Relaxed structures from a DFT study of Si on C's site near the interface of SiO2 on 4H-SiC(11-20)

They can include metastable forms and reference structures, such as a clean host or a free molecule. Learned potentials proposed many of the starting structures, and made any amorphous part.

A periodic cell (C159H8O114Si213), relaxed in HSE06:
494
Lattice="10.6618 10.0772 0 -10.6618 10.0772 0 0.455 0.5969 26.1351" pbc="T T T"
C -2.567 12.19 0.525
C 8.114 12.187 0.527
C -4.271 9.513 0.576
C 1.052 9.522 0.61
C 6.457 9.511 0.595
Si -7.857 10.222 0.63
Si 2.805 10.238 0.604
C -7.831 12.141 0.592
C 2.832 12.167 0.586
Si 4.579 5.181 0.729
C -6.112 7.076 0.658
C 4.563 7.069 0.658
C -0.609 7.221 0.735
Si -4.322 7.617 0.659
Si 6.355 7.618 0.665
Si -2.591 10.28 0.694
Si 8.145 10.285 0.71
Si 1.034 12.76 0.747
Si 4.577 15.271 0.721
C -0.611 17.303 0.745
Si 1.024 2.613 0.766
C 0.929 4.503 0.772
C -4.323 4.594 0.823
Si -0.736 5.344 0.794
C -9.575 9.507 0.757
Si -4.334 12.803 0.778
Si 6.343 12.803 0.769
C 0.948 14.641 0.773
C -4.32 14.671 0.831
Si -0.737 15.439 0.794
Si 1.173 7.671 0.885
Si 1.178 17.743 0.901
Si 0.007 10.339 1.945
Si -1.637 2.714 2.137
C 3.745 9.614 2.146
Si 5.5 10.22 2.13
Si -1.655 12.832 2.13
Si 0.134 0.162 2.23
C 3.699 4.525 2.245
C -3.393 7.105 2.219
C 7.272 7.112 2.229
Si 3.729 7.703 2.244
Si -1.616 7.768 2.228
C -6.985 9.61 2.2
C -1.717 9.662 2.198
C 9.024 9.656 2.234
Si -5.212 10.217 2.159
C 0.101 12.193 2.215
Si -6.955 12.726 2.191
Si 3.722 12.769 2.175
C 3.695 14.644 2.239
Si -1.612 17.848 2.24
C 0.125 2.044 2.264
C -1.638 4.598 2.265
Si 1.925 5.111 2.265
Si -3.411 5.22 2.312
C 2.006 6.963 2.333
Si -6.939 7.709 2.253
C -5.192 12.103 2.264
C 5.479 12.111 2.254
C -1.638 14.714 2.275
Si 1.917 15.241 2.297
Si -3.413 15.308 2.32
C 1.988 17.109 2.383
C -4.306 9.614 3.726
Si 1.022 9.595 3.716
C 6.371 9.618 3.727
Si 3.048 10.325 3.741
C -7.863 12.126 3.744
C -2.52 12.176 3.724
C 2.846 12.194 3.738
C 8.142 12.159 3.724
Si 1.017 2.666 3.797
C -4.308 4.569 3.817
C 1.02 4.55 3.821
Si -0.777 5.165 3.811
Si 4.578 5.189 3.786
C -0.79 7.044 3.785
C -6.044 7.1 3.778
C 4.614 7.094 3.776
Si 1.04 7.441 3.833
Si -4.277 7.73 3.767
Si 6.382 7.734 3.769
C -9.629 9.604 3.769
Si -7.857 10.236 3.753
Si -2.538 10.282 3.762
Si 8.139 10.268 3.763
Si 1.015 12.735 3.794
Si -4.307 12.756 3.788
Si 6.361 12.755 3.784
C -4.311 14.648 3.82
C 1.02 14.628 3.822
Si -0.747 15.291 3.812
Si 4.585 15.281 3.785
C -0.741 17.192 3.788
Si 1.04 17.795 3.831
C 0.133 2.05 5.33
Si -1.643 2.677 5.301
C -1.648 4.557 5.345
C 3.702 4.55 5.323
Si -3.419 5.203 5.342
C -3.411 7.1 5.316
C 7.254 7.109 5.314
Si -6.959 7.721 5.312
Si -1.641 7.726 5.322
Si 3.71 7.717 5.311
C -6.973 9.608 5.296
C -1.714 9.624 5.34
C 3.76 9.613 5.329
C 9.021 9.623 5.305
Si -10.522 10.239 5.313
Si -5.199 10.238 5.289
Si 5.512 10.243 5.312
C -5.191 12.128 5.319
C 5.479 12.138 5.322
Si -6.968 12.744 5.295
Si -1.66 12.798 5.305
Si 3.706 12.786 5.301
C -1.65 14.676 5.337
C 3.697 14.666 5.327
Si -3.423 15.293 5.341
Si 1.917 15.28 5.343
Si -1.634 17.81 5.32
Si 1.931 5.153 5.366
C 1.95 7.029 5.391
C 0.107 12.196 5.365
C 1.926 17.175 5.353
Si 0.017 10.326 5.498
C -6.076 7.102 6.849
C 4.594 7.097 6.846
Si -4.305 7.726 6.85
C -4.336 9.613 6.849
Si -7.862 10.24 6.841
Si 2.805 10.254 6.84
C -7.863 12.132 6.836
C -2.543 12.146 6.846
C 2.797 12.149 6.829
C 8.132 12.136 6.846
Si 1.018 2.67 6.871
C -4.306 4.575 6.873
C 1.021 4.552 6.885
Si -0.749 5.2 6.865
Si 4.583 5.202 6.859
C -0.745 7.101 6.855
Si 1.031 7.72 6.876
Si 6.367 7.727 6.85
C -9.638 9.613 6.855
C 1.024 9.617 6.916
C 6.381 9.613 6.851
Si -2.575 10.249 6.867
Si 8.145 10.245 6.853
Si -4.316 12.764 6.861
Si 1.02 12.79 6.883
Si 6.358 12.764 6.862
C -4.306 14.653 6.871
C 1.029 14.669 6.883
Si -0.749 15.293 6.867
Si 4.584 15.289 6.863
C -0.744 17.186 6.858
Si 1.033 17.803 6.874
C 0.128 2.058 8.412
Si -1.645 2.687 8.389
C -1.638 4.576 8.396
C 3.691 4.572 8.392
Si -3.412 5.209 8.4
Si 1.917 5.203 8.41
C -3.408 7.103 8.383
C 1.922 7.101 8.407
C 7.257 7.101 8.384
Si -6.965 7.726 8.381
Si -1.635 7.73 8.39
Si 3.698 7.724 8.376
C -6.984 9.613 8.385
C -1.651 9.621 8.391
C 3.689 9.615 8.379
C 9.025 9.615 8.389
Si -5.214 10.246 8.387
Si 0.132 10.249 8.435
Si 5.467 10.245 8.381
C -5.206 12.14 8.398
C 0.128 12.145 8.417
C 5.461 12.14 8.394
Si -6.982 12.761 8.377
Si -1.649 12.768 8.39
Si 3.684 12.764 8.376
C -1.637 14.656 8.395
C 3.693 14.653 8.394
Si -3.412 15.285 8.399
Si 1.921 15.292 8.412
C 1.924 17.184 8.405
Si -1.632 17.806 8.392
Si 0.134 20.322 8.397
C -4.299 4.576 9.935
C 1.03 4.576 9.947
Si -0.743 5.209 9.924
Si 4.586 5.204 9.926
C -6.067 7.098 9.901
C -0.736 7.105 9.922
C 4.595 7.098 9.9
Si -4.294 7.728 9.915
Si 1.035 7.729 9.939
Si 6.369 7.727 9.915
C -9.647 9.621 9.937
C -4.318 9.618 9.921
C 6.35 9.617 9.92
Si -7.873 10.243 9.921
Si -2.542 10.248 9.925
Si 2.794 10.242 9.921
Si 8.126 10.247 9.919
C -7.875 12.135 9.905
C -2.543 12.143 9.927
C 2.788 12.135 9.903
C 8.12 12.142 9.925
Si -4.319 12.765 9.939
Si 6.345 12.765 9.938
C -4.301 14.653 9.935
C 1.032 14.656 9.947
Si -0.742 15.287 9.924
Si 4.588 15.282 9.928
C -0.735 17.181 9.922
Si 1.035 17.808 9.936
Si 1.014 2.688 9.953
C 1.016 9.621 9.961
Si 1.015 12.769 9.958
C -3.378 7.106 11.441
C 7.283 7.105 11.44
Si -6.955 7.714 11.427
Si 3.707 7.713 11.428
Si -6.994 12.758 11.433
Si 3.669 12.758 11.433
C 0.11 2.081 11.512
Si -1.659 2.692 11.461
C -1.626 4.58 11.454
C 3.698 4.563 11.459
Si -3.403 5.209 11.464
Si 1.932 5.21 11.479
C 1.933 7.103 11.464
Si -1.609 7.737 11.459
C -6.983 9.604 11.455
C -1.655 9.624 11.458
C 3.681 9.604 11.456
C 9.008 9.623 11.453
Si -5.22 10.253 11.455
Si 0.121 10.26 11.489
Si 5.444 10.252 11.453
C -5.218 12.145 11.48
C 5.445 12.144 11.478
C 0.11 12.159 11.517
Si -1.66 12.77 11.463
C 3.698 14.64 11.46
C -1.627 14.657 11.454
Si -3.403 15.286 11.463
Si 1.932 15.289 11.479
C 1.933 17.182 11.46
Si -1.609 17.813 11.457
Si 0.12 20.337 11.474
C -6.009 7.037 12.894
C 4.654 7.037 12.896
Si -4.276 7.742 12.949
Si 6.386 7.742 12.949
C -7.929 12.114 12.909
C 2.733 12.113 12.909
C -4.282 4.572 13.015
C 1.082 4.623 13.048
Si -0.71 5.233 12.966
Si 4.599 5.16 13.001
C -0.705 7.115 13
Si 1.076 7.746 13.013
C -4.357 9.632 12.985
C 1 9.622 13.018
C 6.306 9.632 12.984
Si -7.897 10.234 12.986
Si -2.579 10.229 12.987
Si 2.767 10.233 12.988
Si 8.084 10.229 12.983
C -2.579 12.126 12.992
C 8.084 12.126 12.991
Si -4.332 12.766 13.034
Si 6.33 12.766 13.033
C -4.282 14.649 13.015
C 1.082 14.701 13.048
Si 4.599 15.237 13.001
Si -0.71 15.31 12.965
C -0.704 17.192 12.998
Si 1.076 17.823 13.008
C 0.999 19.699 13.005
Si 1.016 2.725 13.06
Si 1.017 12.803 13.064
Si -1.685 2.735 14.436
Si -6.803 7.687 14.388
Si 3.862 7.686 14.392
Si -7.093 12.676 14.429
Si 3.57 12.675 14.428
Si -1.685 12.813 14.436
C -1.626 4.614 14.472
Si -3.377 5.305 14.491
C -3.4 7.165 14.495
C 2.08 7.211 14.53
C 7.264 7.165 14.495
Si -1.64 7.704 14.521
C -6.948 9.529 14.48
C 3.716 9.528 14.482
C -1.674 9.56 14.466
C 8.988 9.56 14.461
Si 0.035 10.221 14.514
Si 10.696 10.221 14.504
C -1.625 14.692 14.471
Si -3.375 15.382 14.49
C 2.078 17.289 14.525
Si -1.639 17.781 14.519
C 0.06 2.042 14.587
C 3.725 4.501 14.582
Si 1.994 5.331 14.593
Si -5.219 10.226 14.57
Si 5.445 10.226 14.571
C -5.306 12.123 14.559
C 0.06 12.12 14.593
C 5.357 12.123 14.559
C 3.725 14.578 14.581
Si 1.994 15.408 14.592
H -2.169 9.934 15.37
H 8.495 9.936 15.365
H -7.786 12.166 15.628
H 2.877 12.166 15.628
O -5.905 7.273 15.723
O 4.762 7.274 15.727
O 0.961 5.065 15.818
O -0.963 6.926 15.843
O -7.605 9.484 15.786
O -4.465 9.472 15.822
O 3.057 9.485 15.787
O 6.202 9.473 15.823
O -4.231 15.09 15.849
O 0.962 15.142 15.818
O -0.96 17.004 15.841
O -4.233 5.014 15.851
Si -0.644 5.319 15.904
O 0.56 9.467 15.863
O -5.188 12.773 15.854
O 5.475 12.774 15.854
Si -0.644 15.397 15.903
Si 1.784 18.492 15.95
O 0.561 19.547 15.852
O 0.336 2.441 15.973
Si -4.372 7.828 15.961
Si 6.297 7.829 15.963
Si 1.786 8.415 15.955
O -2.208 12.426 15.957
O 8.458 12.423 15.958
O 0.332 12.519 15.979
Si -5.672 14.361 15.978
Si 4.988 14.36 15.979
Si -0.972 2.816 16.931
Si -0.978 12.895 16.932
O -1.056 4.433 17.207
O -1.058 14.512 17.207
O 1.668 7.624 17.347
O 1.662 17.701 17.34
O 4.36 4.604 17.416
O -3.741 7.501 17.421
O 6.94 7.503 17.42
O 4.351 14.678 17.414
O -0.966 2.084 18.332
O -0.984 12.161 18.333
Si 1.713 7.802 18.947
Si -3.525 8.13 18.909
Si 7.157 8.127 18.911
Si 1.713 17.88 18.939
O -2.082 8.876 18.972
O 8.594 8.885 18.977
Si -6.118 14.354 18.977
Si 4.535 14.359 18.977
O 5.842 9.044 19.147
O -4.831 9.062 19.145
O -7.376 8.047 19.227
O 3.284 8.049 19.241
O 0.6 8.914 19.34
O -6.651 12.881 19.273
O 3.984 12.897 19.288
O 0.611 19.002 19.337
O -4.558 14.416 19.364
O 6.097 14.403 19.356
O -6.972 10.437 19.637
O 3.719 10.443 19.615
O 1.382 6.48 19.829
O 1.378 16.558 19.818
Si -1.345 2.129 19.897
O 3.714 5.309 19.872
Si -6.275 9.03 19.862
Si 4.396 9.029 19.862
Si -1.354 12.2 19.9
O 3.721 15.408 19.867
Si -0.853 9.212 19.991
Si -0.837 19.299 19.996
O -3.5 7.082 20.128
O 7.202 7.082 20.131
O -2.901 12.552 20.138
O 7.766 12.55 20.12
O 1.712 2.027 20.246
Si -7.365 11.838 20.244
Si 3.303 11.825 20.25
O 1.713 12.067 20.259
O -0.995 10.744 20.444
O 9.679 10.754 20.448
Si -3.79 13.79 20.643
Si 6.868 13.778 20.633
O -0.5 3.216 20.732
O -0.494 13.281 20.728
Si 2.451 5.715 20.784
Si 2.447 15.792 20.773
Si 0.984 3.001 21.309
O -2.941 4.876 21.315
Si 0.99 13.063 21.302
O -2.923 14.956 21.325
O 1.727 4.426 21.411
O -0.959 8.413 21.381
O -6.082 8.652 21.419
O 4.588 8.665 21.422
O 1.737 14.488 21.384
O -0.927 18.506 21.39
Si -3.52 6.355 21.569
Si -3.483 16.442 21.578
O 5.818 13.31 21.742
O -6.945 11.893 21.799
O 3.732 11.857 21.803
O -4.849 13.338 21.752
O 3.023 6.62 22.002
O 2.996 16.698 22.002
O -5.035 6.355 22.146
O 5.661 6.379 22.149
Si -6.276 7.368 22.38
Si 4.408 7.376 22.38
O -2.596 7.018 22.712
Si -5.66 12.303 22.663
Si 5.011 12.287 22.669
O -2.547 17.098 22.718
O 1.011 2.315 22.784
Si -1.701 8.352 22.805
O 1.019 12.398 22.785
Si -1.662 18.441 22.818
O -4.761 11.014 22.964
O 5.918 11.014 23.005
O -2.672 9.592 23.134
O 8.008 9.59 23.139
O -6.277 7.88 23.908
O 4.405 7.878 23.91
Si -3.485 10.745 23.912
Si 7.214 10.75 23.931
O 8.099 12.109 23.941
O -0.569 8.241 23.957
O -2.596 12.101 23.953
O -6.114 12.977 24.044
O 4.538 12.991 24.031
O -0.52 18.355 23.969
O -0.604 3.777 24.074
O -0.626 13.838 24.057
Si 0.87 3.128 24.171
Si 0.862 13.22 24.162
O 2.237 4.006 24.356
O 2.227 14.107 24.352
O -3.057 4.555 24.454
O -3.065 14.636 24.455
Si -2 3.304 24.764
Si -2.019 13.377 24.763
Si 3.65 3.654 25.136
Si 3.646 13.751 25.122
Si -6.705 8.342 25.383
Si 3.967 8.338 25.383
Si -0.348 8.963 25.373
O 1.021 9.89 25.386
O -4.206 10.45 25.358
O 6.509 10.473 25.39
Si -0.343 19.054 25.407
O 4.325 5.079 25.55
Si -2.888 5.787 25.521
O -3.215 7.403 25.472
O 7.464 7.402 25.48
O -6.794 9.977 25.491
O 3.888 9.975 25.482
O -1.472 10.12 25.543
O 9.186 10.127 25.521
O 4.326 15.173 25.538
Si -2.883 15.861 25.526
O 0.989 20.016 25.545
O 0.776 2.428 25.632
O 0.775 12.541 25.633
O -1.281 5.644 25.697
O 2.487 7.725 25.717
H 6.024 12.962 25.741
O -1.275 15.711 25.697
O 2.473 17.813 25.719
H -4.657 12.963 25.752
H 1.911 5.506 26.041
H 1.926 15.658 26.048
